Relaxed structures from a DFT study of C on O's site in a stack of amorphous Al2O3 between TaN(001) electrodes with 4.8 more O per nm²

They can include metastable forms and reference structures, such as a clean host or a free molecule. Learned potentials proposed many of the starting structures, and made any amorphous part.

A periodic cell (Al74CN65O122Ta65), relaxed in r2SCAN:
327
Lattice="11.2093 0 0 0 11.2093 0 0.498 0.6534 28.3626" pbc="T T T"
N 8.281 6.135 0.027
N 5.53 7.928 0.012
N 9.909 8.808 0.016
N 0.656 0.15 0.064
Ta 2.863 0.575 0.079
N 9.168 1.949 0.114
N 2.358 2.77 0.088
N 6.643 3.658 0.088
N 10.822 4.521 0.063
N 3.886 5.361 0.073
Ta 7.712 8.352 0.097
Ta 0.951 9.133 0.095
N 3.105 9.634 0.069
Ta 5.275 10.146 0.096
N 7.487 10.596 0.066
Ta 9.676 10.975 0.19
N 5.961 5.815 2.009
Ta 1.299 7.207 1.988
Ta 4.869 0.91 2.08
N 0.307 2.325 2.079
N 4.56 3.127 2.05
N 1.72 5.024 2.091
Ta 5.819 7.935 2.135
Ta 0.367 0.191 2.173
N 2.628 0.666 2.205
N 7.044 1.488 2.232
N 8.713 4.074 2.241
Ta 8.142 6.252 2.208
N 10.373 6.647 2.201
N 3.536 7.476 2.225
Ta 10.104 8.905 2.169
Ta 3.094 9.631 2.249
Ta 7.268 10.427 2.18
Ta 9.3 1.911 2.279
Ta 2.416 2.906 2.289
Ta 6.56 3.783 2.286
Ta 10.883 4.363 2.265
Ta 3.875 5.254 2.265
N 8.008 8.397 2.391
N 0.992 9.351 2.393
N 5.184 9.972 2.446
N 9.392 10.963 2.409
N 1.402 7.003 4.239
Ta 2.747 0.767 4.342
Ta 11.187 2.293 4.271
Ta 4.29 3.209 4.302
Ta 1.892 4.859 4.326
Ta 6.225 5.76 4.254
N 0.646 0.147 4.41
N 4.853 1.017 4.388
N 6.463 3.512 4.432
N 10.813 4.53 4.391
N 8.395 6.357 4.429
N 5.586 7.853 4.365
N 9.997 8.869 4.43
N 3.183 9.838 4.408
N 7.52 10.493 4.376
Ta 6.956 1.343 4.539
N 9.003 2.035 4.461
N 2.1 2.762 4.532
N 4.024 5.465 4.455
Ta 3.423 7.63 4.491
Ta 8.562 4.214 4.557
Ta 10.531 6.747 4.598
Ta 7.71 8.383 4.551
Ta 1.062 9.172 4.594
Ta 9.673 11.074 4.552
Ta 5.345 10.031 4.659
N 2.662 0.649 6.522
N 0.127 2.486 6.497
N 4.506 3.107 6.516
Ta 10.932 4.645 6.55
N 1.797 5.092 6.535
Ta 0.371 0.277 6.63
N 7.108 1.614 6.617
Ta 9.314 1.773 6.65
Ta 6.662 3.804 6.568
Ta 3.918 5.16 6.633
N 6.029 5.847 6.602
Ta 8.189 6.126 6.632
Ta 1.242 7.17 6.553
Ta 5.701 7.986 6.616
Ta 10.128 8.717 6.623
Ta 2.979 9.633 6.552
Ta 7.22 10.591 6.6
Ta 4.911 1.03 6.712
Ta 2.248 2.901 6.73
N 8.851 3.967 6.685
N 3.494 7.452 6.687
N 9.417 10.781 6.656
N 7.878 8.395 6.763
N 0.908 9.368 6.84
N 10.303 6.639 6.86
N 5.077 10.058 6.911
Ta 6.895 1.457 8.741
N 10.859 4.538 8.719
N 1.361 7.062 8.74
Ta 9.69 11.059 8.745
N 9.153 1.922 8.789
Ta 0.17 2.413 8.777
Ta 4.364 3.226 8.797
N 6.528 3.654 8.783
Ta 1.828 4.766 8.781
N 4.042 5.366 8.791
N 10.005 8.775 8.816
N 3.063 9.609 8.787
N 7.383 10.551 8.758
N 0.536 11.4 8.818
N 4.766 0.955 8.906
N 2.305 2.637 8.892
Ta 8.661 4.078 8.861
N 8.205 6.238 8.873
Ta 3.546 7.514 8.939
N 5.702 7.804 8.931
Ta 7.789 8.4 9.038
Ta 5.297 9.962 9.021
Ta 2.606 0.531 9.173
Ta 10.558 6.65 9.197
Ta 0.915 9.188 9.157
Ta 6.138 5.646 9.352
O 8.886 4.021 10.722
O 3.359 7.316 10.737
O 6.675 1.401 10.754
O 0.313 2.348 10.8
O 4.186 2.938 10.804
O 1.797 4.595 10.798
O 8.035 8.802 10.841
O 0.853 9.306 10.943
O 5.076 10.284 10.929
O 9.748 11.182 10.867
C 2.627 0.754 11.005
Al 4.755 1.155 10.994
O 10.879 6.339 10.97
O 6.182 5.348 11.134
Al 2.241 2.821 11.21
Al 10.755 1.124 11.818
Al 8.916 9.94 11.843
Al 7.763 1.633 12.123
Al 1.088 5.718 12.068
Al 9.674 3.984 12.269
O 9.449 2.193 12.517
Al 3.272 7.108 12.475
Al 4.376 9.926 12.541
Al 6.693 4.69 12.724
O 1.501 7.422 12.714
O 4.617 0.857 12.776
Al 0.912 9.189 12.759
O 10.143 9.213 12.849
O 7.927 11.161 12.792
O 6.668 2.853 12.886
O 4.624 8.113 12.854
O 2.647 9.986 12.936
Al 2.384 0.682 12.962
O 1.981 2.575 12.996
O 11.244 4.527 12.985
O 2.991 5.441 12.955
O 8.438 4.884 13.143
O 0.506 11.462 13.081
O 7.095 7.131 13.173
Al 5.481 1.951 13.886
Al 6.076 8.335 13.918
Al 8.411 6.42 14.011
O 5.582 4.999 14.063
O 5.266 10.002 14.15
Al 0.768 3.489 14.293
Al 3.793 4.626 14.319
O 9.984 7.076 14.5
Al 9.915 8.942 14.604
O 7.873 9.153 14.588
Al 7.88 11.004 14.582
O 4.242 2.83 14.745
O 0.552 9.289 14.711
O 2.787 0.484 14.817
O 6.658 1.082 14.927
O 9.655 11.085 15.025
Al 0.267 11.472 14.952
O 0.763 1.96 15.148
O 2.23 4.083 15.215
Al 3.915 10.39 15.276
Al 2.648 2.19 15.533
O 10.595 4.176 15.564
Al 5.935 5.947 15.555
O 3.962 6.076 15.62
O 7.73 6.11 15.573
O 5.784 7.825 15.645
Al 10.758 5.933 15.665
O 1.233 6.492 15.796
O 3.13 8.855 15.815
Al 1.453 8.292 15.886
Al 7.66 8.825 16.367
O 9.562 9.016 16.507
Al 2.549 5.288 16.645
O 7.617 10.661 16.631
Al 6.313 0.716 16.653
Al 4.226 7.71 16.655
O 4.781 11.04 16.692
O 0.312 11.11 16.739
Al 9.69 3.419 16.965
Al 9.657 11.002 16.96
O 8.073 4.029 17.092
O 9.874 6.302 17.15
O 9.594 1.675 17.278
O 2.538 1.85 17.285
O 6.044 5.462 17.269
O 3.947 4.216 17.388
Al 8.024 5.878 17.435
O 0.817 8.345 17.54
O 6.235 2.041 17.656
O 7.549 7.676 17.661
Al 10.305 7.902 17.721
O 1.519 4.293 17.779
Al 1.522 0.483 17.915
Al 6.475 3.707 17.857
O 3.143 6.801 17.902
O 4.941 8.766 17.999
Al 4.273 10.411 18.318
O 2.573 10.415 18.378
Al 2.951 3.235 18.456
O 10.166 3.872 18.681
Al 4.609 5.366 18.695
O 9.562 10.901 18.807
Al 1.818 7.633 18.868
Al 6.328 8.061 18.875
Al 9.981 1.452 19.014
Al 0.467 4.695 19.06
O 0.541 1.294 19.249
O 8.038 5.489 19.258
O 0.557 6.41 19.338
O 9.847 8.206 19.326
O 5.788 4.152 19.426
O 5.564 6.694 19.58
O 3.267 4.657 19.73
O 7.237 9.306 19.651
O 5.079 11.143 19.697
O 3.075 1.998 19.899
Al 8.989 9.655 20.03
Al 8.989 4.25 20.158
O 9.194 2.3 20.38
O 1.545 8.386 20.444
O 0.907 3.779 20.529
Al 6.571 5.476 20.519
Al 1.432 2.081 20.569
Al 11.007 7.61 20.598
Al 6.437 10.501 20.758
Al 4.365 1.162 21.012
O 8.164 10.946 21.106
O 10.045 5.328 21.256
O 7.587 4.242 21.372
Al 3.656 4.354 21.393
O 9.984 9 21.491
Al 8.7 1.259 21.721
O 4.957 5.506 21.717
O 5.918 0.665 21.843
O 7.67 6.836 21.808
O 5.858 9.137 21.85
Al 0.587 4.901 21.966
O 3.522 11.058 21.99
O 4.233 2.789 22.075
O 0.563 6.814 22.091
O 1.368 1.429 22.177
Al 1.736 8.177 22.307
O 2.339 4.92 22.534
O 10.143 0.592 22.551
Al 9.064 6.096 22.581
O 3.513 8.145 22.584
O 1.064 9.842 22.659
Al 10.508 10.059 22.744
Al 6.868 8.011 22.817
Al 4.447 9.726 22.802
Al 4.363 6.61 22.934
O 7.713 2.058 22.956
O 11.126 3.558 22.971
Al 7.435 3.784 23.034
Al 2.094 11.215 23.011
Al 11.174 1.849 23.312
Al 6.503 0.778 23.518
O 8.76 4.73 23.696
Al 4.539 3.031 23.832
O 5.82 7.024 23.822
O 9.782 7.144 23.877
O 5.979 4.12 23.958
O 7.795 8.83 24.036
O 5.603 10.334 24.068
O 1.576 7.826 24.32
O 5.137 1.514 24.425
O 3.869 5.712 24.376
O 3.17 10.306 24.358
O 1.06 0.801 24.532
O 2.879 3.17 24.545
Al 2.294 4.906 24.489
O 10.329 9.761 24.491
O 9.979 2.305 24.641
Al 10.217 4.085 24.555
O 0.476 5.238 24.592
Al 11.331 6.934 24.735
O 7.783 11.42 24.681
Al 5.543 5.555 25.051
Al 9.212 8.408 25.087
Al 2.49 8.924 25.341
Al 6.993 9.919 25.273
Al 4.505 11.292 25.321
Al 8.865 1.303 25.521
Al 2.068 1.991 25.555
Al 11.302 10.766 25.559
O 9.538 4.571 26.223
O 10.579 7.56 26.236
O 3.292 1.024 26.343
O 5.006 4.199 26.315
O 2.279 5.349 26.309
O 6.523 6.34 26.317
O 3.808 8.323 26.305
O 0.859 2.836 26.439
O 8.172 9.092 26.413
O 1.348 9.856 26.352
O 5.747 10.657 26.449
O 7.742 2.226 26.469
O 10.096 11.617 26.471
Ta 9.296 4.664 27.992
Ta 4.942 3.887 28.092
Ta 2.265 5.524 28.085
Ta 6.683 6.499 28.142
N 1.799 7.621 28.113
N 5.394 1.774 28.194
Ta 3.878 8.158 28.199
Ta 7.43 2.11 28.289
Ta 0.571 2.965 28.3
Ta 10.926 7.448 28.275

A periodic cell (Al74CN65O122Ta65), relaxed in r2SCAN:
327
Lattice="11.2093 0 0 0 11.2093 0 0.498 0.6534 28.3626" pbc="T T T"
N 8.272 6.14 0.027
N 5.524 7.937 0.013
N 9.9 8.816 0.006
N 0.647 0.158 0.07
Ta 2.855 0.587 0.084
N 9.155 1.958 0.119
N 2.347 2.771 0.095
N 6.63 3.661 0.095
N 10.805 4.527 0.062
N 3.88 5.364 0.067
Ta 7.705 8.358 0.099
Ta 0.941 9.143 0.098
N 3.097 9.649 0.085
Ta 5.266 10.161 0.097
N 7.474 10.604 0.063
Ta 9.664 10.978 0.193
N 5.95 5.82 2.015
Ta 1.286 7.214 1.986
Ta 4.858 0.92 2.079
N 0.285 2.341 2.097
N 4.548 3.146 2.073
N 1.691 5.027 2.06
Ta 5.81 7.949 2.134
Ta 0.349 0.211 2.176
N 2.621 0.659 2.213
N 7.029 1.485 2.239
N 8.707 4.077 2.248
Ta 8.135 6.256 2.207
N 10.364 6.653 2.211
N 3.532 7.46 2.208
Ta 10.081 8.9 2.164
Ta 7.263 10.419 2.181
Ta 9.278 1.904 2.285
Ta 2.398 2.909 2.293
Ta 6.564 3.786 2.296
Ta 10.872 4.375 2.278
Ta 3.838 5.264 2.255
Ta 3.049 9.584 2.271
N 7.992 8.392 2.396
N 0.949 9.362 2.394
N 5.156 9.981 2.432
N 9.387 10.956 2.422
N 1.366 7.005 4.243
Ta 2.743 0.794 4.349
Ta 11.155 2.29 4.291
Ta 4.262 3.181 4.336
Ta 1.878 4.878 4.27
Ta 6.202 5.748 4.251
N 0.629 0.157 4.406
N 4.853 1.001 4.389
N 6.438 3.504 4.439
N 10.802 4.529 4.437
N 8.373 6.343 4.435
N 5.569 7.843 4.356
N 9.979 8.87 4.421
N 3.154 9.854 4.407
N 7.495 10.488 4.376
N 8.982 2.041 4.456
N 2.051 2.783 4.516
N 4.006 5.438 4.466
Ta 3.406 7.624 4.465
Ta 6.952 1.346 4.555
Ta 8.539 4.206 4.571
Ta 10.499 6.746 4.62
Ta 7.696 8.374 4.561
Ta 1.04 9.179 4.593
Ta 9.642 11.081 4.576
Ta 5.319 10.021 4.655
N 2.64 0.649 6.504
N 4.489 3.102 6.522
N 1.827 5.116 6.491
Ta 2.977 9.642 6.547
Ta 0.347 0.243 6.617
N 7.065 1.613 6.638
Ta 9.262 1.756 6.64
N 11.316 2.421 6.588
Ta 6.642 3.803 6.574
Ta 11.002 4.56 6.639
N 6.003 5.846 6.599
Ta 8.144 6.107 6.638
Ta 1.226 7.182 6.565
Ta 5.684 7.986 6.601
Ta 10.116 8.7 6.616
Ta 7.201 10.586 6.605
Ta 4.886 1.002 6.71
Ta 2.235 2.929 6.696
N 8.845 3.967 6.695
Ta 3.915 5.173 6.676
N 3.478 7.457 6.669
N 9.395 10.762 6.673
N 10.282 6.576 6.825
N 7.863 8.384 6.767
N 0.907 9.37 6.851
N 5.068 10.047 6.923
Ta 1.8 4.795 8.746
Ta 9.675 11.049 8.748
N 0.511 0.202 8.81
Ta 6.851 1.432 8.755
N 9.129 1.906 8.769
Ta 4.291 3.235 8.753
N 6.465 3.628 8.787
N 10.809 4.495 8.771
N 4.034 5.372 8.816
N 1.346 7.065 8.755
N 9.986 8.799 8.804
N 3.043 9.589 8.775
N 7.346 10.544 8.772
N 4.74 0.968 8.919
Ta 0.16 2.434 8.946
N 2.247 2.645 8.857
Ta 8.592 4.065 8.868
N 8.168 6.235 8.869
Ta 3.532 7.518 8.918
N 5.685 7.795 8.905
Ta 10.474 6.684 9.017
Ta 7.747 8.408 9.03
Ta 5.25 9.954 9.065
Ta 2.592 0.536 9.17
Ta 0.902 9.172 9.175
Ta 6.143 5.614 9.381
O 8.768 3.945 10.746
O 3.402 7.33 10.74
O 6.585 1.372 10.775
O 11.264 2.366 10.815
O 4.2 3.043 10.848
O 8.02 8.762 10.843
O 1.785 4.848 10.879
O 10.568 6.431 10.883
O 9.742 11.139 10.868
C 2.636 0.628 10.99
Al 4.653 1.228 11.037
O 0.853 9.181 10.968
O 5.039 10.111 10.966
O 6.161 5.344 11.174
Al 2.85 3.724 11.8
Al 8.914 9.893 11.834
Al 10.691 1.092 11.859
Al 0.654 5.839 11.882
Al 7.699 1.601 12.124
Al 9.603 3.893 12.268
Al 3.285 6.809 12.397
Al 4.235 9.625 12.468
O 9.372 2.133 12.584
O 1.524 7.184 12.705
O 4.532 1.019 12.81
Al 6.712 4.712 12.77
Al 0.937 9.057 12.775
O 10.172 9.197 12.84
O 7.918 11.117 12.768
Al 2.417 0.75 12.911
O 6.658 2.866 12.893
O 11.179 4.52 12.932
O 3.466 5.087 12.864
O 2.081 2.687 13.022
O 4.528 7.89 12.958
O 2.583 9.897 12.956
O 0.525 0.362 13.103
O 8.455 4.876 13.18
O 7.059 7.064 13.207
Al 5.502 1.971 13.921
Al 6.039 8.3 13.904
Al 8.442 6.426 14.014
O 5.193 9.946 14.007
O 5.747 4.919 14.249
Al 0.79 3.571 14.293
Al 3.978 4.581 14.53
O 10.027 7.072 14.468
Al 9.946 8.949 14.602
O 7.899 9.133 14.558
Al 7.914 10.979 14.555
O 0.578 9.212 14.684
O 2.743 0.494 14.792
Al 0.298 0.345 14.934
O 6.678 1.039 14.892
O 4.298 2.8 14.879
O 9.69 11.08 15.003
O 0.78 2.042 15.149
O 2.28 4.15 15.212
Al 3.907 10.403 15.197
Al 2.647 2.203 15.53
O 10.637 4.224 15.559
Al 6.038 6.012 15.611
O 4.015 6.123 15.623
O 7.815 6.242 15.624
Al 10.785 5.975 15.68
O 5.833 7.886 15.677
O 1.263 6.523 15.817
O 3.153 8.882 15.819
Al 1.483 8.319 15.914
Al 7.663 8.776 16.335
O 9.585 9.013 16.49
Al 6.342 0.701 16.623
O 7.643 10.64 16.602
O 4.799 11.033 16.629
Al 2.553 5.344 16.668
Al 4.247 7.75 16.669
O 0.34 11.133 16.706
Al 9.67 11.004 16.937
Al 9.737 3.439 16.957
O 8.126 4.072 17.069
O 9.927 6.327 17.178
O 9.621 1.691 17.259
O 2.549 1.874 17.281
O 6.095 5.476 17.291
O 3.959 4.259 17.372
Al 8.087 5.91 17.479
O 6.297 2.051 17.601
O 0.838 8.384 17.56
O 7.583 7.697 17.7
Al 10.329 7.94 17.73
Al 6.544 3.712 17.849
O 1.534 4.322 17.784
Al 1.538 0.502 17.906
O 3.147 6.839 17.894
O 4.96 8.787 18.015
Al 4.295 10.441 18.288
Al 2.967 3.261 18.448
O 2.596 10.441 18.363
O 10.192 3.881 18.681
Al 4.66 5.36 18.695
O 9.577 10.911 18.786
Al 1.837 7.663 18.884
Al 6.346 8.079 18.893
Al 9.995 1.462 19
Al 0.483 4.72 19.069
O 0.554 1.306 19.241
O 8.072 5.489 19.275
O 9.865 8.229 19.333
O 5.832 4.143 19.414
O 0.582 6.434 19.352
O 5.59 6.696 19.581
O 3.306 4.665 19.722
O 7.251 9.326 19.663
O 5.098 11.172 19.675
O 3.085 2.015 19.89
Al 9 9.678 20.029
Al 9.014 4.247 20.175
O 9.211 2.311 20.374
O 0.93 3.798 20.532
Al 6.596 5.484 20.533
O 1.559 8.415 20.457
Al 1.443 2.095 20.564
Al 11.025 7.64 20.607
Al 6.445 10.522 20.755
Al 4.37 1.176 21.007
O 8.173 10.975 21.093
O 10.06 5.329 21.266
O 7.604 4.244 21.381
Al 3.663 4.366 21.394
O 9.989 9.023 21.494
Al 8.711 1.278 21.723
O 4.971 5.512 21.717
O 5.92 0.677 21.84
O 7.675 6.84 21.805
O 5.864 9.151 21.844
Al 0.598 4.916 21.978
O 3.527 11.067 21.982
O 4.234 2.8 22.076
O 0.569 6.833 22.095
O 1.375 1.439 22.171
Al 1.744 8.191 22.325
O 2.353 4.942 22.534
O 10.15 0.606 22.551
Al 9.072 6.104 22.584
O 3.522 8.153 22.588
O 1.068 9.856 22.666
Al 6.873 8.021 22.815
Al 4.453 9.737 22.799
Al 10.513 10.074 22.752
Al 4.37 6.615 22.937
O 7.716 2.067 22.955
O 11.138 3.566 22.974
Al 7.442 3.792 23.044
Al 2.102 11.227 23.009
Al 11.182 1.858 23.315
Al 6.504 0.787 23.518
O 8.767 4.741 23.7
Al 4.539 3.043 23.836
O 5.829 7.031 23.82
O 9.785 7.159 23.874
O 5.982 4.129 23.961
O 7.799 8.844 24.031
O 5.605 10.346 24.065
O 1.58 7.84 24.323
O 5.136 1.524 24.422
O 3.875 5.722 24.382
O 3.173 10.319 24.356
O 1.063 0.815 24.532
O 2.877 3.182 24.546
Al 2.299 4.92 24.501
O 10.331 9.774 24.496
O 9.978 2.314 24.639
Al 10.223 4.094 24.56
O 0.479 5.253 24.583
Al 11.333 6.948 24.737
O 7.782 11.432 24.682
Al 5.546 5.562 25.06
Al 9.212 8.42 25.089
Al 2.493 8.94 25.347
Al 6.992 9.93 25.274
Al 4.504 11.305 25.322
Al 8.863 1.316 25.525
Al 2.066 2.005 25.561
Al 11.302 10.781 25.564
O 9.54 4.577 26.223
O 10.575 7.569 26.234
O 3.289 1.034 26.345
O 5.002 4.2 26.317
O 2.271 5.354 26.313
O 6.521 6.345 26.324
O 3.808 8.338 26.311
O 0.852 2.845 26.445
O 8.166 9.1 26.411
O 1.349 9.871 26.353
O 5.742 10.667 26.447
O 7.738 2.237 26.471
O 10.094 11.631 26.472
Ta 9.293 4.672 27.993
Ta 4.937 3.893 28.094
Ta 2.249 5.533 28.095
N 1.79 7.63 28.112
N 5.386 1.783 28.189
Ta 6.671 6.5 28.153
Ta 3.873 8.164 28.207
Ta 7.421 2.117 28.293
Ta 0.556 2.968 28.306
Ta 10.913 7.457 28.278
